Relaxed structures from a DFT study of these cases:
- a bilayer of α-In2Se3 (fourfold side down) on α-In2Se3 (fourfold side up) in AcBbA BcCaB stacking; under a vertical pressure of 4 GPa, sites lettered from the bottom, anions in capitals
- a bilayer of α-In2Se3 (fourfold side down) on α-In2Se3 (fourfold side up) midway between AcBbA BcCaB and AcBbA CaAbC stacking; under a vertical pressure of 4 GPa, sites lettered from the bottom, anions in capitals
- a bilayer of α-In2Se3 (fourfold side down) on α-In2Se3 (fourfold side up) in AcBbA AbBcA stacking; under a vertical pressure of 4 GPa, sites lettered from the bottom, anions in capitals
- a bilayer of α-In2Se3 (fourfold side down) on α-In2Se3 (fourfold side up) sliding from AcBbA BcCaB to AcBbA CaAbC stacking; under a vertical pressure of 4 GPa, sites lettered from the bottom, anions in capitals

They can include metastable forms, forms that only their symmetry keeps from distorting, and reference structures, such as a clean host or a free molecule. Many lattices were held, and may come from another functional.

A free-standing sheet (4 In and 6 Se atoms), relaxed in r2SCAN+rVV10 under a vertical pressure of 4 GPa:
10
Lattice="3.4881 -2.0138 0 3.4881 2.0138 0 0 0 31" pbc="T T F"
Se 0 0 7.202
In 4.651 0 8.476
Se 2.325 0 10.113
In 2.325 0 12.594
Se 0 0 13.8
Se 0 0 17.2
In 2.325 0 18.406
Se 2.325 0 20.887
In 4.651 0 22.524
Se 0 0 23.798

A free-standing sheet (4 In and 6 Se atoms), relaxed in r2SCAN+rVV10 with the layers' lateral shift held under a vertical pressure of 4 GPa:
10
Lattice="3.4881 -2.0138 0 3.4881 2.0138 0 0 0 31" pbc="T T F"
Se 0.984 0 7.87
In 5.677 0 9.127
Se 2.943 0 10.956
In 1.001 0 12.797
Se 5.673 0 14.056
Se 1.015 0 16.688
In 3.331 0 17.886
Se 3.567 0 20.356
In 5.93 0 21.995
Se 1.271 0 23.269

A free-standing sheet (4 In and 6 Se atoms), relaxed in r2SCAN+rVV10 under a vertical pressure of 4 GPa:
10
Lattice="3.4881 -2.0138 0 3.4881 2.0138 0 0 0 31" pbc="T T F"
Se 0 0 7.576
In 4.651 0 8.85
Se 2.325 0 10.487
In 2.325 0 12.967
Se 0 0 14.169
Se 2.325 0 16.835
In 4.651 0 18.033
Se 4.651 0 20.512
In 0 0 22.149
Se 2.325 0 23.423

A free-standing sheet (4 In and 6 Se atoms), relaxed in r2SCAN+rVV10 with the layers' lateral shift held under a vertical pressure of 4 GPa:
10
Lattice="3.4881 -2.0138 0 3.4881 2.0138 0 0 0 31" pbc="T T F"
Se 0.924 0 7.983
In 5.616 0 9.241
Se 2.927 0 11.054
In 1.061 0 12.928
Se 5.749 0 14.185
Se 1.486 0 16.841
In 3.827 0 18.103
Se 5.892 0 19.904
In 1.684 0 21.753
Se 3.97 0 23.008

A free-standing sheet (4 In and 6 Se atoms), relaxed in r2SCAN+rVV10 with the layers' lateral shift held under a vertical pressure of 4 GPa:
10
Lattice="3.4881 -2.0138 0 3.4881 2.0138 0 0 0 31" pbc="T T F"
Se 6.92 0 7.516
In 4.591 0 8.79
Se 2.277 0 10.427
In 2.415 0 12.903
Se 0.075 0 14.106
Se 3.563 0 16.894
In 5.903 0 18.097
Se 5.766 0 20.573
In 1.103 0 22.21
Se 3.432 0 23.484

A free-standing sheet (2 In and 3 Se atoms), relaxed in r2SCAN+rVV10:
5
Lattice="3.4637 -2.0138 0 3.4637 2.0138 0 0 0 21" pbc="T T F"
Se 0.013 0 7.114
In 2.33 0 8.366
Se 2.298 0 10.875
In 4.604 0 12.566
Se 6.919 0 13.886

A free-standing sheet (2 In and 3 Se atoms), relaxed in r2SCAN+rVV10:
5
Lattice="3.5125 -2.0138 0 3.5125 2.0138 0 0 0 21" pbc="T T F"
Se 7.018 0 7.132
In 2.328 0 8.368
Se 2.348 0 10.878
In 4.693 0 12.561
Se 0.004 0 13.868

A free-standing sheet (4 In and 6 Se atoms), relaxed in rev-vdW-DF2 under a vertical pressure of 4 GPa:
10
Lattice="3.5131 -2.0283 0 3.5131 2.0283 0 0 0 31" pbc="T T F"
Se 0 0 7.18
In 4.684 0 8.472
Se 2.342 0 10.099
In 2.342 0 12.605
Se 0 0 13.832
Se 0 0 17.168
In 2.342 0 18.395
Se 2.342 0 20.901
In 4.684 0 22.528
Se 0 0 23.82

A free-standing sheet (4 In and 6 Se atoms), relaxed in rev-vdW-DF2 with the layers' lateral shift held under a vertical pressure of 4 GPa:
10
Lattice="3.5131 -2.0283 0 3.5131 2.0283 0 0 0 31" pbc="T T F"
Se 0.997 0 7.9
In 5.719 0 9.171
Se 3 0 11.002
In 0.987 0 12.817
Se 5.692 0 14.111
Se 0.978 0 16.623
In 3.308 0 17.837
Se 3.62 0 20.329
In 6.006 0 21.956
Se 1.311 0 23.254

A free-standing sheet (4 In and 6 Se atoms), relaxed in rev-vdW-DF2 under a vertical pressure of 4 GPa:
10
Lattice="3.5131 -2.0283 0 3.5131 2.0283 0 0 0 31" pbc="T T F"
Se 0 0 7.572
In 4.684 0 8.864
Se 2.342 0 10.491
In 2.342 0 12.996
Se 0 0 14.222
Se 2.342 0 16.784
In 4.684 0 18.003
Se 4.684 0 20.508
In 0 0 22.134
Se 2.342 0 23.427

A free-standing sheet (4 In and 6 Se atoms), relaxed in rev-vdW-DF2 with the layers' lateral shift held under a vertical pressure of 4 GPa:
10
Lattice="3.5131 -2.0283 0 3.5131 2.0283 0 0 0 31" pbc="T T F"
Se 0.935 0 8.024
In 5.658 0 9.298
Se 2.976 0 11.111
In 1.05 0 12.967
Se 5.776 0 14.256
Se 1.478 0 16.772
In 3.844 0 18.062
Se 5.982 0 19.85
In 1.682 0 21.695
Se 3.994 0 22.965

A free-standing sheet (4 In and 6 Se atoms), relaxed in rev-vdW-DF2 with the layers' lateral shift held under a vertical pressure of 4 GPa:
10
Lattice="3.5131 -2.0283 0 3.5131 2.0283 0 0 0 31" pbc="T T F"
Se 6.954 0 7.508
In 4.605 0 8.8
Se 2.28 0 10.429
In 2.457 0 12.928
Se 0.098 0 14.154
Se 3.611 0 16.846
In 5.97 0 18.072
Se 5.793 0 20.571
In 1.092 0 22.2
Se 3.441 0 23.492

A free-standing sheet (2 In and 3 Se atoms), relaxed in rev-vdW-DF2:
5
Lattice="3.4886 -2.0283 0 3.4886 2.0283 0 0 0 21" pbc="T T F"
Se 0.006 0 7.078
In 2.339 0 8.353
Se 2.317 0 10.891
In 4.643 0 12.579
Se 6.974 0 13.922

A free-standing sheet (2 In and 3 Se atoms), relaxed in rev-vdW-DF2:
5
Lattice="3.5377 -2.0283 0 3.5377 2.0283 0 0 0 21" pbc="T T F"
Se 7.069 0 7.096
In 2.345 0 8.355
Se 2.366 0 10.894
In 4.726 0 12.574
Se 0.003 0 13.904

A free-standing sheet (4 In and 6 Se atoms), relaxed in optB86b-vdW under a vertical pressure of 4 GPa:
10
Lattice="3.505 -2.0236 0 3.505 2.0236 0 0 0 31" pbc="T T F"
Se 0 0 7.175
In 4.673 0 8.471
Se 2.337 0 10.098
In 2.337 0 12.602
Se 0 0 13.833
Se 0 0 17.167
In 2.337 0 18.398
Se 2.337 0 20.902
In 4.673 0 22.529
Se 0 0 23.825

A free-standing sheet (4 In and 6 Se atoms), relaxed in optB86b-vdW with the layers' lateral shift held under a vertical pressure of 4 GPa:
10
Lattice="3.505 -2.0236 0 3.505 2.0236 0 0 0 31" pbc="T T F"
Se 0.999 0 7.9
In 5.707 0 9.175
Se 3.006 0 11.004
In 0.977 0 12.812
Se 5.667 0 14.11
Se 0.934 0 16.624
In 3.253 0 17.842
Se 3.638 0 20.324
In 6.025 0 21.954
Se 1.338 0 23.255

A free-standing sheet (4 In and 6 Se atoms), relaxed in optB86b-vdW under a vertical pressure of 4 GPa:
10
Lattice="3.505 -2.0236 0 3.505 2.0236 0 0 0 31" pbc="T T F"
Se 0 0 7.564
In 4.673 0 8.859
Se 2.337 0 10.487
In 2.337 0 12.99
Se 0 0 14.22
Se 2.337 0 16.786
In 4.673 0 18.009
Se 4.673 0 20.511
In 0 0 22.139
Se 2.337 0 23.434

A free-standing sheet (4 In and 6 Se atoms), relaxed in optB86b-vdW with the layers' lateral shift held under a vertical pressure of 4 GPa:
10
Lattice="3.505 -2.0236 0 3.505 2.0236 0 0 0 31" pbc="T T F"
Se 0.935 0 8.025
In 5.645 0 9.302
Se 2.981 0 11.113
In 1.041 0 12.963
Se 5.754 0 14.255
Se 1.473 0 16.772
In 3.836 0 18.066
Se 5.985 0 19.851
In 1.668 0 21.69
Se 3.978 0 22.964

A free-standing sheet (4 In and 6 Se atoms), relaxed in optB86b-vdW with the layers' lateral shift held under a vertical pressure of 4 GPa:
10
Lattice="3.505 -2.0236 0 3.505 2.0236 0 0 0 31" pbc="T T F"
Se 6.929 0 7.504
In 4.585 0 8.799
Se 2.267 0 10.429
In 2.465 0 12.924
Se 0.11 0 14.154
Se 3.615 0 16.846
In 5.97 0 18.076
Se 5.772 0 20.571
In 1.08 0 22.201
Se 3.424 0 23.496

A free-standing sheet (2 In and 3 Se atoms), relaxed in optB86b-vdW:
5
Lattice="3.4805 -2.0236 0 3.4805 2.0236 0 0 0 21" pbc="T T F"
Se 0.007 0 7.077
In 2.335 0 8.355
Se 2.311 0 10.89
In 4.631 0 12.578
Se 6.958 0 13.923

A free-standing sheet (2 In and 3 Se atoms), relaxed in optB86b-vdW:
5
Lattice="3.5295 -2.0236 0 3.5295 2.0236 0 0 0 21" pbc="T T F"
Se 7.053 0 7.095
In 2.34 0 8.357
Se 2.361 0 10.894
In 4.715 0 12.573
Se 0.003 0 13.905

A free-standing sheet (4 In and 6 Se atoms), relaxed in LDA under a vertical pressure of 4 GPa:
10
Lattice="3.4482 -1.9908 0 3.4482 1.9908 0 0 0 31" pbc="T T F"
Se 0 0 7.301
In 4.598 0 8.577
Se 2.299 0 10.174
In 2.299 0 12.645
Se 0 0 13.859
Se 0 0 17.141
In 2.299 0 18.355
Se 2.299 0 20.826
In 4.598 0 22.423
Se 0 0 23.699

A free-standing sheet (4 In and 6 Se atoms), relaxed in LDA with the layers' lateral shift held under a vertical pressure of 4 GPa:
10
Lattice="3.4482 -1.9908 0 3.4482 1.9908 0 0 0 31" pbc="T T F"
Se 0.973 0 8.042
In 5.599 0 9.295
Se 2.984 0 11.089
In 0.959 0 12.856
Se 5.576 0 14.147
Se 0.987 0 16.58
In 3.279 0 17.779
Se 3.536 0 20.247
In 5.872 0 21.839
Se 1.267 0 23.126

A free-standing sheet (4 In and 6 Se atoms), relaxed in LDA under a vertical pressure of 4 GPa:
10
Lattice="3.4482 -1.9908 0 3.4482 1.9908 0 0 0 31" pbc="T T F"
Se 0 0 7.697
In 4.598 0 8.974
Se 2.299 0 10.571
In 2.299 0 13.041
Se 0 0 14.257
Se 2.299 0 16.748
In 4.598 0 17.958
Se 4.598 0 20.427
In 0 0 22.025
Se 2.299 0 23.301

A free-standing sheet (4 In and 6 Se atoms), relaxed in LDA with the layers' lateral shift held under a vertical pressure of 4 GPa:
10
Lattice="3.4482 -1.9908 0 3.4482 1.9908 0 0 0 31" pbc="T T F"
Se 0.957 0 8.184
In 5.583 0 9.44
Se 2.975 0 11.229
In 0.978 0 13.014
Se 5.597 0 14.3
Se 1.398 0 16.706
In 3.684 0 17.991
Se 6.339 0 19.772
In 1.478 0 21.558
Se 3.768 0 22.807

A free-standing sheet (4 In and 6 Se atoms), relaxed in LDA with the layers' lateral shift held under a vertical pressure of 4 GPa:
10
Lattice="3.4482 -1.9908 0 3.4482 1.9908 0 0 0 31" pbc="T T F"
Se 6.841 0 7.635
In 4.538 0 8.911
Se 2.249 0 10.509
In 2.389 0 12.975
Se 0.075 0 14.189
Se 3.523 0 16.811
In 5.837 0 18.025
Se 5.697 0 20.491
In 1.09 0 22.089
Se 3.393 0 23.365

A free-standing sheet (2 In and 3 Se atoms), relaxed in LDA:
5
Lattice="3.424 -1.9908 0 3.424 1.9908 0 0 0 21" pbc="T T F"
Se 0.012 0 7.139
In 2.302 0 8.392
Se 2.271 0 10.889
In 4.553 0 12.54
Se 6.842 0 13.861

A free-standing sheet (2 In and 3 Se atoms), relaxed in LDA:
5
Lattice="3.4723 -1.9908 0 3.4723 1.9908 0 0 0 21" pbc="T T F"
Se 6.933 0 7.157
In 2.296 0 8.395
Se 2.326 0 10.893
In 4.642 0 12.535
Se 0.007 0 13.843

A free-standing sheet (4 In and 6 Se atoms), relaxed in r2SCAN+rVV10 with the layers' lateral shift held under a vertical pressure of 4 GPa:
10
Lattice="3.4881 -2.0138 0 3.4881 2.0138 0 0 0 31" pbc="T T F"
Se 3.342 1.811 7.559
In 4.494 -0.218 8.832
Se 2.212 -0.15 10.484
In 2.545 0.294 12.907
Se 3.684 -1.737 14.114
Se 3.684 0.227 16.886
In 6.033 0.21 18.093
Se 5.7 0.654 20.516
In 4.494 -1.293 22.168
Se 3.342 0.706 23.441
